Relaxed structures: P63/mcm Ti5Si3(10-10) on Pnma SnSe(100)

3 cells of Ti5Si3(10-10) on 6 of SnSe(100), with [1-213] along [001]; the film is strained by +2.6% and −2.7% in the plane and +0.2% along its normal. The learned potential PET-MAD placed the film on the substrate, for up to three pairs of terminations. DFT then relaxed up to 6 Å on each side of the interface, with the rest of the substrate held and the rest of the film rigid, and the same atoms of each slab alone.

The strained slab of P63/mcm Ti5Si3(10-10) alone (36 Si and 60 Ti atoms), relaxed in r2SCAN+rVV10:
96
Lattice="0 9.2161 0 -12.3366 0 0 0 0 25.6" pbc="T T F"
Ti -4.682 2.28 7.236
Ti -1.496 2.479 7.237
Ti -8.794 5.352 7.236
Ti -5.608 5.551 7.236
Ti -0.57 8.424 7.237
Ti -9.72 8.623 7.237
Ti -7.2 0.843 7.638
Ti -11.312 3.915 7.638
Ti -3.088 6.987 7.638
Ti -9.257 2.379 7.684
Ti -1.032 5.451 7.684
Ti -5.144 8.523 7.684
Si -2.863 0.424 7.81
Si -11.538 1.263 7.809
Si -6.975 3.496 7.811
Si -3.314 4.335 7.809
Si -11.087 6.568 7.81
Si -7.426 7.407 7.809
Si -8.989 0.416 9.435
Si -5.411 1.27 9.435
Si -0.764 3.488 9.435
Si -9.524 4.343 9.435
Si -4.877 6.56 9.435
Si -1.299 7.415 9.435
Ti -1.032 0.843 9.708
Ti -3.088 2.38 9.694
Ti -5.144 3.915 9.708
Ti -7.2 5.452 9.694
Ti -9.257 6.987 9.708
Ti -11.312 8.524 9.694
Ti -10.781 2.325 10.269
Ti -7.731 2.433 10.27
Ti -2.557 5.397 10.269
Ti -11.844 5.505 10.27
Ti -6.669 8.469 10.269
Ti -3.619 8.577 10.27
Ti -9.205 0.049 11.907
Si -11.879 0.71 11.883
Si -2.522 0.977 11.882
Ti -5.196 1.637 11.907
Ti -0.981 3.121 11.907
Si -3.655 3.782 11.883
Si -6.634 4.049 11.882
Ti -9.308 4.71 11.907
Ti -5.093 6.193 11.907
Si -7.767 6.854 11.883
Si -10.746 7.121 11.882
Ti -1.084 7.782 11.907
Ti -10.775 2.354 13.514
Ti -7.737 2.406 13.514
Ti -2.551 5.426 13.514
Ti -11.849 5.478 13.514
Ti -6.663 8.498 13.514
Ti -3.624 8.55 13.514
Ti -1.033 0.842 14.02
Ti -3.088 2.379 14.032
Ti -5.146 3.914 14.02
Ti -7.201 5.451 14.032
Ti -9.258 6.986 14.02
Ti -11.313 8.524 14.032
Si -9.036 0.406 14.42
Si -5.365 1.279 14.419
Si -0.811 3.478 14.42
Si -9.477 4.351 14.419
Si -4.924 6.55 14.42
Si -1.252 7.423 14.419
Si -2.864 0.422 15.801
Si -11.535 1.262 15.799
Si -6.976 3.494 15.801
Si -3.311 4.334 15.799
Si -11.089 6.566 15.801
Si -7.423 7.406 15.799
Ti -7.201 0.841 16.151
Ti -9.256 2.38 16.243
Ti -11.313 3.913 16.151
Ti -1.032 5.452 16.243
Ti -3.088 6.985 16.151
Ti -5.144 8.524 16.243
Ti -4.645 2.369 16.741
Ti -1.531 2.387 16.74
Ti -8.757 5.442 16.741
Ti -5.643 5.459 16.74
Ti -9.755 8.532 16.74
Ti -0.533 8.514 16.741
Ti -3.157 0.068 18.232
Ti -11.246 1.624 18.229
Ti -7.269 3.14 18.232
Ti -3.021 4.696 18.229
Ti -11.382 6.212 18.232
Ti -7.133 7.768 18.229
Si -5.838 0.817 18.361
Si -8.566 0.875 18.358
Si -9.951 3.889 18.361
Si -0.342 3.947 18.358
Si -4.454 7.019 18.358
Si -1.726 6.961 18.361

The interface (48 Se, 36 Si, 48 Sn and 60 Ti atoms), relaxed in r2SCAN+rVV10:
192
Lattice="0 9.2161 0 -12.3366 0 0 0 0 48" pbc="T T F"
Sn -9.268 4.126 7.08
Sn -5.156 4.126 7.08
Sn -1.044 4.126 7.08
Sn -9.268 8.734 7.08
Sn -5.156 8.734 7.08
Sn -1.044 8.734 7.08
Se -11.324 2.27 7.385
Se -7.212 2.27 7.385
Se -3.1 2.27 7.385
Se -11.324 6.878 7.385
Se -7.212 6.878 7.385
Se -3.1 6.878 7.385
Se -9.27 4.575 9.782
Se -5.158 4.575 9.782
Se -1.046 4.575 9.782
Se -9.27 9.184 9.782
Se -5.158 9.184 9.782
Se -1.046 9.184 9.782
Sn -11.327 1.81 10.085
Sn -7.215 1.81 10.085
Sn -3.103 1.81 10.085
Sn -11.327 6.418 10.085
Sn -7.215 6.418 10.085
Sn -3.103 6.418 10.085
Sn -9.252 2.869 12.844
Sn -5.14 2.869 12.844
Sn -1.028 2.869 12.844
Sn -9.252 7.477 12.844
Sn -5.14 7.477 12.844
Sn -1.028 7.477 12.844
Se -11.309 0.089 13.18
Se -7.196 0.089 13.18
Se -3.084 0.089 13.18
Se -11.309 4.697 13.18
Se -7.196 4.697 13.18
Se -3.084 4.697 13.18
Se -9.252 2.393 15.569
Se -5.14 2.393 15.569
Se -1.028 2.393 15.569
Se -9.252 7.001 15.569
Se -5.14 7.001 15.569
Se -1.028 7.001 15.569
Sn -11.309 0.565 15.904
Sn -7.196 0.565 15.904
Sn -3.084 0.565 15.904
Sn -11.309 5.173 15.904
Sn -7.196 5.173 15.904
Sn -3.084 5.173 15.904
Sn -9.252 4.043 18.587
Sn -5.14 4.043 18.587
Sn -1.028 4.043 18.587
Sn -9.252 8.651 18.587
Sn -5.14 8.651 18.587
Sn -1.028 8.651 18.587
Se -11.309 2.216 18.922
Se -7.196 2.216 18.922
Se -3.084 2.216 18.922
Se -11.309 6.824 18.922
Se -7.196 6.824 18.922
Se -3.084 6.824 18.922
Se -9.252 4.519 21.312
Se -5.14 4.519 21.312
Se -1.028 4.519 21.312
Se -9.252 9.128 21.312
Se -5.14 9.128 21.312
Se -1.028 9.128 21.312
Sn -11.309 1.739 21.647
Sn -7.196 1.739 21.647
Sn -3.084 1.739 21.647
Sn -11.309 6.347 21.647
Sn -7.196 6.347 21.647
Sn -3.084 6.347 21.647
Sn -9.159 3.117 23.936
Sn -0.909 7.785 23.94
Sn -9.345 7.834 24.129
Sn -5.07 7.649 24.275
Sn -5.128 3.198 24.441
Se -11.3 4.706 24.388
Se -3.004 0.228 24.524
Se -7.176 0.251 24.483
Se -11.374 0.287 24.673
Se -3.173 5.026 24.7
Se -7.287 4.786 24.883
Sn -1.133 3.58 25.694
Se -4.849 2.41 27.194
Sn -10.293 5.013 27.151
Sn -7.055 0.62 27.276
Se -0.574 5.75 27.279
Se -4.683 7.695 27.263
Sn -2.822 0.376 27.357
Se -9.457 2.127 27.369
Se -9.299 7.627 27.392
Sn -11.12 0.048 28.374
Sn -3.726 5.322 28.445
Sn -6.736 5.72 28.406
Se -1.133 2.731 29.326
Ti -5.379 3.345 29.745
Ti -1.171 0.283 29.801
Ti -1.181 5.168 29.753
Ti -9.213 6.692 29.85
Si -3.906 0.954 29.898
Ti -9.321 1.946 29.88
Si -10.615 4.474 29.87
Si -11.932 7.163 29.94
Si -2.698 7.503 29.907
Ti -5.386 8.052 29.855
Si -6.77 1.181 29.965
Si -7.993 4.138 29.973
Ti -2.734 2.686 31.394
Ti -11.9 2.777 31.381
Ti -6.822 5.786 31.546
Ti -3.761 5.829 31.483
Ti -10.862 8.852 31.476
Ti -7.856 8.879 31.583
Ti -5.272 1.177 32.027
Ti -7.32 2.715 32.042
Ti -11.432 5.756 32.003
Ti -1.138 7.33 31.969
Ti -3.203 8.865 32.028
Ti -9.347 4.286 32.068
Si -0.897 0.756 32.348
Si -5.032 3.813 32.323
Si -1.411 4.706 32.335
Si -9.624 1.643 32.397
Si -9.165 6.902 32.413
Si -5.497 7.758 32.391
Si -7.073 0.744 33.815
Si -3.432 1.628 33.773
Si -11.189 3.788 33.774
Si -7.544 4.687 33.817
Si -2.953 6.877 33.778
Si -11.652 7.756 33.774
Ti -1.149 2.729 34.11
Ti -3.209 4.25 34.147
Ti -5.254 5.783 34.147
Ti -11.44 1.172 34.172
Ti -7.316 7.323 34.183
Ti -9.372 8.87 34.165
Ti -8.827 2.69 34.709
Ti -5.792 2.748 34.69
Ti -9.918 5.795 34.715
Ti -0.608 5.751 34.671
Ti -4.706 8.839 34.702
Ti -1.681 8.888 34.678
Ti -7.248 0.39 36.306
Si -9.935 1.051 36.305
Si -0.59 1.314 36.305
Ti -3.273 1.975 36.306
Ti -11.361 3.462 36.306
Si -1.71 4.123 36.305
Si -4.702 4.386 36.305
Ti -7.385 5.047 36.306
Ti -3.136 6.534 36.306
Si -5.822 7.195 36.305
Si -8.814 7.459 36.305
Ti -11.497 8.119 36.306
Ti -8.834 2.678 37.891
Ti -5.8 2.753 37.891
Ti -9.912 5.825 37.891
Ti -0.61 5.75 37.891
Ti -4.722 8.822 37.891
Ti -1.687 8.898 37.891
Ti -11.431 1.179 38.454
Ti -1.149 2.718 38.494
Ti -3.207 4.251 38.454
Ti -5.261 5.79 38.494
Ti -7.319 7.323 38.454
Ti -9.373 8.862 38.494
Si -7.056 0.752 38.78
Si -3.465 1.608 38.781
Si -11.168 3.824 38.78
Si -7.577 4.68 38.781
Si -2.943 6.896 38.78
Si -11.689 7.752 38.781
Si -0.898 0.735 40.318
Si -9.626 1.625 40.321
Si -5.01 3.807 40.318
Si -1.401 4.697 40.321
Si -9.122 6.879 40.318
Si -5.514 7.769 40.321
Ti -7.316 2.716 40.525
Ti -11.428 5.788 40.525
Ti -3.204 8.86 40.525
Ti -5.261 1.181 40.581
Ti -9.374 4.254 40.581
Ti -1.149 7.326 40.581
Ti -2.701 2.617 40.974
Ti -11.938 2.816 40.974
Ti -6.813 5.689 40.974
Ti -3.713 5.888 40.974
Ti -10.925 8.761 40.974
Ti -7.825 8.96 40.974

The strained slab of P63/mcm Ti5Si3(10-10) alone (36 Si and 60 Ti atoms), relaxed in r2SCAN+rVV10:
96
Lattice="0 9.2161 0 -12.3366 0 0 0 0 25.6" pbc="T T F"
Si -3.903 1.109 7.205
Si -6.603 1.193 7.205
Si -8.015 4.181 7.204
Si -10.715 4.264 7.204
Si -12.128 7.253 7.204
Si -2.491 7.336 7.204
Ti -1.199 0.395 7.342
Ti -9.308 1.906 7.343
Ti -5.31 3.468 7.342
Ti -1.083 4.979 7.343
Ti -9.424 6.539 7.342
Ti -5.196 8.051 7.342
Ti -11.922 2.699 8.835
Ti -2.696 2.675 8.834
Ti -6.808 5.747 8.834
Ti -3.698 5.77 8.835
Ti -10.921 8.819 8.834
Ti -7.81 8.843 8.834
Ti -7.309 2.686 9.334
Ti -11.421 5.759 9.334
Ti -3.197 8.831 9.334
Ti -5.253 1.151 9.411
Ti -9.365 4.223 9.41
Ti -1.141 7.295 9.41
Si -0.918 0.735 9.781
Si -9.588 1.567 9.781
Si -5.031 3.807 9.781
Si -1.364 4.639 9.782
Si -9.143 6.879 9.781
Si -5.476 7.711 9.781
Si -7.089 0.724 11.161
Si -3.417 1.578 11.161
Si -11.201 3.796 11.161
Si -7.529 4.65 11.161
Si -2.977 6.868 11.161
Si -11.641 7.722 11.161
Ti -11.421 1.151 11.556
Ti -1.141 2.687 11.55
Ti -3.197 4.223 11.556
Ti -5.253 5.759 11.55
Ti -7.309 7.295 11.556
Ti -9.365 8.831 11.55
Ti -8.831 2.667 12.085
Ti -5.787 2.706 12.084
Ti -0.606 5.739 12.085
Ti -9.899 5.778 12.084
Ti -4.719 8.812 12.085
Ti -1.675 8.85 12.084
Ti -7.24 0.359 13.692
Si -9.926 1.02 13.691
Si -0.582 1.283 13.691
Ti -3.265 1.944 13.692
Ti -11.352 3.431 13.692
Si -1.702 4.092 13.691
Si -4.694 4.355 13.691
Ti -7.377 5.016 13.692
Ti -3.128 6.503 13.692
Si -5.814 7.164 13.691
Si -8.806 7.427 13.691
Ti -11.489 8.088 13.692
Ti -8.826 2.647 15.277
Ti -5.791 2.722 15.277
Ti -0.602 5.719 15.277
Ti -9.903 5.794 15.277
Ti -4.714 8.791 15.277
Ti -1.679 8.866 15.277
Ti -11.423 1.147 15.84
Ti -3.198 4.22 15.84
Ti -7.311 7.292 15.84
Ti -1.14 2.687 15.88
Ti -5.253 5.759 15.88
Ti -9.365 8.831 15.88
Si -7.048 0.721 16.166
Si -3.457 1.576 16.167
Si -11.16 3.793 16.166
Si -7.569 4.649 16.167
Si -2.935 6.865 16.166
Si -11.681 7.721 16.167
Si -0.89 0.704 17.704
Si -9.618 1.594 17.707
Si -5.002 3.776 17.704
Si -1.393 4.666 17.707
Si -9.114 6.848 17.704
Si -5.506 7.738 17.707
Ti -7.308 2.685 17.911
Ti -11.42 5.757 17.911
Ti -3.196 8.829 17.911
Ti -5.253 1.15 17.967
Ti -9.366 4.222 17.967
Ti -1.141 7.294 17.967
Ti -2.692 2.586 18.36
Ti -11.929 2.785 18.359
Ti -6.805 5.658 18.36
Ti -3.705 5.857 18.359
Ti -10.917 8.73 18.36
Ti -7.817 8.929 18.359

The interface (48 Se, 36 Si, 48 Sn and 60 Ti atoms), relaxed in r2SCAN+rVV10:
192
Lattice="0 9.2161 0 -12.3366 0 0 0 0 48" pbc="T T F"
Sn -9.268 4.126 6.91
Sn -5.156 4.126 6.91
Sn -1.044 4.126 6.91
Sn -9.268 8.734 6.91
Sn -5.156 8.734 6.91
Sn -1.044 8.734 6.91
Se -11.324 2.27 7.215
Se -7.212 2.27 7.215
Se -3.1 2.27 7.215
Se -11.324 6.878 7.215
Se -7.212 6.878 7.215
Se -3.1 6.878 7.215
Se -9.27 4.575 9.612
Se -5.158 4.575 9.612
Se -1.046 4.575 9.612
Se -9.27 9.184 9.612
Se -5.158 9.184 9.612
Se -1.046 9.184 9.612
Sn -11.327 1.81 9.915
Sn -7.215 1.81 9.915
Sn -3.103 1.81 9.915
Sn -11.327 6.418 9.915
Sn -7.215 6.418 9.915
Sn -3.103 6.418 9.915
Sn -9.252 2.869 12.674
Sn -5.14 2.869 12.674
Sn -1.028 2.869 12.674
Sn -9.252 7.477 12.674
Sn -5.14 7.477 12.674
Sn -1.028 7.477 12.674
Se -11.309 0.089 13.01
Se -7.196 0.089 13.01
Se -3.084 0.089 13.01
Se -11.309 4.697 13.01
Se -7.196 4.697 13.01
Se -3.084 4.697 13.01
Se -9.252 2.393 15.399
Se -5.14 2.393 15.399
Se -1.028 2.393 15.399
Se -9.252 7.001 15.399
Se -5.14 7.001 15.399
Se -1.028 7.001 15.399
Sn -11.309 0.565 15.735
Sn -7.196 0.565 15.735
Sn -3.084 0.565 15.735
Sn -11.309 5.173 15.735
Sn -7.196 5.173 15.735
Sn -3.084 5.173 15.735
Sn -9.252 4.043 18.417
Sn -5.14 4.043 18.417
Sn -1.028 4.043 18.417
Sn -9.252 8.651 18.417
Sn -5.14 8.651 18.417
Sn -1.028 8.651 18.417
Se -11.309 2.216 18.753
Se -7.196 2.216 18.753
Se -3.084 2.216 18.753
Se -11.309 6.824 18.753
Se -7.196 6.824 18.753
Se -3.084 6.824 18.753
Se -9.252 4.519 21.142
Se -5.14 4.519 21.142
Se -1.028 4.519 21.142
Se -9.252 9.128 21.142
Se -5.14 9.128 21.142
Se -1.028 9.128 21.142
Sn -11.309 1.739 21.478
Sn -7.196 1.739 21.478
Sn -3.084 1.739 21.478
Sn -11.309 6.347 21.478
Sn -7.196 6.347 21.478
Sn -3.084 6.347 21.478
Sn -5.129 3.275 23.758
Sn -1.041 7.847 23.797
Sn -9.175 3.219 23.875
Sn -5.14 7.875 23.861
Sn -9.241 7.745 24.017
Sn -1.173 3.016 24.07
Se -3.129 4.927 24.306
Se -11.339 0.286 24.37
Se -7.171 4.886 24.444
Se -3.082 0.191 24.633
Se -11.398 4.736 24.555
Se -7.19 0.206 24.727
Se -9.769 6.873 26.521
Se -1.26 2.897 26.769
Sn -0.832 0.209 27.278
Sn -11.723 4.668 27.316
Se -9.107 3.474 27.488
Se -1.298 6.695 27.525
Sn -7.729 0.915 27.71
Sn -4.16 4.476 27.659
Sn -7.539 5.711 27.82
Sn -10.339 9.08 27.891
Se -4.312 1.706 28.318
Se -4.408 7.324 28.326
Si -1.81 0.937 29.737
Si -6.056 4.122 29.738
Si -2.323 4.834 29.721
Si -10.024 7.108 29.74
Si -6.549 8.059 29.686
Si -10.7 1.949 29.806
Ti -10.326 4.521 29.846
Ti -0.082 6.074 29.837
Ti -8.325 3.016 29.918
Ti -2.149 7.548 29.882
Ti -6.274 1.457 29.99
Ti -4.178 9.11 30.084
Ti -3.648 2.913 30.52
Ti -0.601 3.031 30.513
Ti -8.889 0.004 30.567
Ti -4.71 6.068 30.551
Ti -11.834 9.088 30.605
Ti -7.747 6.118 30.756
Si -7.769 1.612 32.146
Si -8.916 4.377 32.134
Si -11.845 4.662 32.098
Si -0.672 7.433 32.102
Si -3.595 7.673 32.146
Ti -2.093 0.641 32.201
Si -4.779 1.354 32.163
Ti -10.438 2.245 32.246
Ti -6.194 3.73 32.215
Ti -2.215 5.293 32.196
Ti -10.317 6.827 32.209
Ti -6.316 8.395 32.186
Ti -3.672 2.953 33.793
Ti -0.634 3.017 33.764
Ti -7.781 6.008 33.793
Ti -4.755 6.083 33.775
Ti -11.895 9.079 33.774
Ti -8.859 9.151 33.771
Ti -6.269 1.442 34.29
Ti -8.326 2.984 34.322
Ti -10.386 4.514 34.288
Ti -0.099 6.05 34.297
Ti -2.143 7.581 34.29
Ti -4.207 9.112 34.292
Si -1.915 0.998 34.701
Si -10.618 1.882 34.702
Si -6.027 4.07 34.701
Si -2.393 4.954 34.702
Si -10.139 7.142 34.701
Si -6.505 8.026 34.702
Si -8.082 0.999 36.099
Si -4.45 1.883 36.097
Si -12.194 4.071 36.099
Si -8.562 4.955 36.097
Si -3.97 7.143 36.099
Si -0.338 8.027 36.097
Ti -0.098 1.44 36.489
Ti -2.155 2.977 36.47
Ti -4.21 4.512 36.489
Ti -6.267 6.049 36.47
Ti -8.323 7.584 36.489
Ti -10.379 9.121 36.47
Ti -9.841 2.953 37.003
Ti -6.806 3.001 37.005
Ti -1.616 6.025 37.003
Ti -10.918 6.074 37.005
Ti -5.728 9.097 37.003
Ti -2.694 9.146 37.005
Ti -8.236 0.681 38.59
Si -10.951 1.334 38.625
Si -1.58 1.548 38.626
Ti -4.297 2.202 38.59
Ti -0.012 3.753 38.59
Si -2.727 4.406 38.625
Si -5.692 4.62 38.626
Ti -8.409 5.274 38.59
Ti -4.124 6.826 38.59
Si -6.839 7.478 38.625
Si -9.805 7.692 38.626
Ti -0.184 8.347 38.59
Ti -9.847 2.937 40.273
Ti -6.789 3.025 40.284
Ti -1.623 6.009 40.273
Ti -10.902 6.097 40.284
Ti -5.735 9.081 40.273
Ti -2.677 9.169 40.284
Ti -2.153 2.977 40.728
Ti -6.266 6.049 40.728
Ti -10.378 9.121 40.728
Ti -0.097 1.442 40.787
Ti -4.209 4.514 40.787
Ti -8.321 7.586 40.787
Si -8.084 0.98 41.133
Si -4.45 1.91 41.135
Si -12.197 4.052 41.133
Si -8.562 4.982 41.135
Si -3.972 7.124 41.133
Si -0.337 8.054 41.135

The strained slab of P63/mcm Ti5Si3(10-10) alone (36 Si and 60 Ti atoms), relaxed in r2SCAN+rVV10:
96
Lattice="0 9.2161 0 -12.3366 0 0 0 0 25.6" pbc="T T F"
Si -1.938 0.983 7.049
Si -10.648 1.897 7.049
Si -6.051 4.055 7.049
Si -2.424 4.969 7.048
Si -10.163 7.128 7.049
Si -6.536 8.041 7.048
Ti -6.294 1.44 7.394
Ti -10.406 4.512 7.394
Ti -2.182 7.584 7.394
Ti -8.35 2.977 7.465
Ti -0.125 6.049 7.465
Ti -4.238 9.121 7.465
Ti -3.701 2.939 7.931
Ti -0.663 3.014 7.93
Ti -7.813 6.011 7.93
Ti -4.775 6.086 7.93
Ti -11.925 9.083 7.93
Ti -8.887 9.159 7.929
Ti -2.123 0.653 9.597
Si -4.815 1.343 9.556
Si -7.773 1.536 9.556
Ti -10.463 2.225 9.598
Ti -6.236 3.726 9.597
Si -8.927 4.416 9.556
Si -11.885 4.609 9.556
Ti -2.239 5.298 9.598
Ti -10.348 6.798 9.597
Si -0.702 7.487 9.556
Si -3.662 7.681 9.556
Ti -6.352 8.369 9.598
Ti -3.698 2.95 11.193
Ti -0.665 3.001 11.192
Ti -7.81 6.022 11.193
Ti -4.777 6.073 11.192
Ti -11.922 9.094 11.193
Ti -8.889 9.145 11.192
Ti -6.294 1.439 11.702
Ti -8.35 2.976 11.705
Ti -10.406 4.511 11.702
Ti -0.126 6.048 11.706
Ti -2.182 7.583 11.701
Ti -4.238 9.12 11.706
Si -1.942 0.997 12.103
Si -10.646 1.881 12.104
Si -6.054 4.069 12.103
Si -2.421 4.953 12.104
Si -10.167 7.141 12.103
Si -6.533 8.025 12.104
Si -8.11 0.997 13.5
Si -4.478 1.881 13.499
Si -12.222 4.069 13.5
Si -8.59 4.953 13.499
Si -3.997 7.141 13.5
Si -0.365 8.025 13.499
Ti -0.126 1.439 13.89
Ti -2.182 2.976 13.872
Ti -4.238 4.511 13.89
Ti -6.294 6.048 13.872
Ti -8.35 7.583 13.89
Ti -10.407 9.12 13.872
Ti -9.868 2.952 14.405
Ti -6.834 3 14.406
Ti -1.644 6.024 14.405
Ti -10.946 6.072 14.406
Ti -5.756 9.096 14.405
Ti -2.721 9.144 14.406
Ti -8.264 0.68 15.991
Si -10.979 1.333 16.027
Si -1.608 1.547 16.027
Ti -4.324 2.201 15.992
Ti -0.039 3.752 15.991
Si -2.755 4.405 16.027
Si -5.72 4.619 16.027
Ti -8.437 5.273 15.992
Ti -4.152 6.824 15.991
Si -6.867 7.477 16.027
Si -9.832 7.691 16.027
Ti -0.212 8.345 15.992
Ti -9.875 2.935 17.675
Ti -6.817 3.024 17.686
Ti -1.65 6.007 17.675
Ti -10.929 6.096 17.686
Ti -5.763 9.079 17.675
Ti -2.705 9.168 17.686
Ti -2.181 2.976 18.13
Ti -6.293 6.048 18.13
Ti -10.405 9.12 18.13
Ti -0.125 1.441 18.189
Ti -4.237 4.513 18.189
Ti -8.349 7.585 18.189
Si -8.112 0.979 18.534
Si -4.477 1.908 18.536
Si -12.224 4.051 18.534
Si -8.589 4.98 18.536
Si -4 7.122 18.534
Si -0.365 8.052 18.536
